Relaxed structures: K2CaH2Br2

In K2CaH2Br2, every Ca atom was replaced by Zn, Sr or Cd. Each began in the structure of K2CaH2Br2, and the atoms and the lattice relaxed within its symmetry.

K2CaH2Br2 (P4/mmm), unstable to distortion according to a learned potential, relaxed in r2SCAN+D3(BJ) (VASP):
{"group": "P4/mmm", "cell": {"a": 4.51, "c": 9.772}, "sites": [["Br", "2g", 0, 0, 0.2053], ["Ca", "1b", 0, 0, 0.5], ["H", "2e", 0, 0.5, 0.5], ["K", "2h", 0.5, 0.5, 0.2728]]}

K2ZnH2Br2 (P4/mmm), unstable to distortion according to a learned potential, relaxed in PBE+D3(BJ) (GPAW):
{"group": "P4/mmm", "cell": {"a": 4.214, "c": 8.974}, "sites": [["Br", "2g", 0, 0, 0.2045], ["H", "2e", 0, 0.5, 0.5], ["K", "2h", 0.5, 0.5, 0.2927], ["Zn", "1b", 0, 0, 0.5]]}

K2SrH2Br2 (P4/mmm), unstable to distortion according to a learned potential, relaxed in PBE+D3(BJ) (GPAW):
{"group": "P4/mmm", "cell": {"a": 4.668, "c": 10.042}, "sites": [["Br", "2g", 0, 0, 0.1979], ["H", "2e", 0, 0.5, 0.5], ["K", "2h", 0.5, 0.5, 0.2626], ["Sr", "1b", 0, 0, 0.5]]}

K2CdH2Br2 (P4/mmm), unstable to distortion according to a learned potential, relaxed in PBE+D3(BJ) (GPAW):
{"group": "P4/mmm", "cell": {"a": 4.282, "c": 9.445}, "sites": [["Br", "2g", 0, 0, 0.1968], ["Cd", "1b", 0, 0, 0.5], ["H", "2e", 0, 0.5, 0.5], ["K", "2h", 0.5, 0.5, 0.282]]}

K2SrH2Br2 (P4/mmm), held on the lattice of K2CaH2Br2, relaxed in r2SCAN+D3(BJ) (VASP):
{"group": "P4/mmm", "cell": {"a": 4.51, "c": 9.774}, "sites": [["Br", "2g", 0, 0, 0.1912], ["H", "2e", 0, 0.5, 0.5], ["K", "2h", 0.5, 0.5, 0.2585], ["Sr", "1b", 0, 0, 0.5]]}

K2SrH2Br2 (P4/mmm), held on the lattice of K2CaH2Br2, relaxed in PBE+D3(BJ) (GPAW):
{"group": "P4/mmm", "cell": {"a": 4.504, "c": 9.65}, "sites": [["Br", "2g", 0, 0, 0.1876], ["H", "2e", 0, 0.5, 0.5], ["K", "2h", 0.5, 0.5, 0.2567], ["Sr", "1b", 0, 0, 0.5]]}
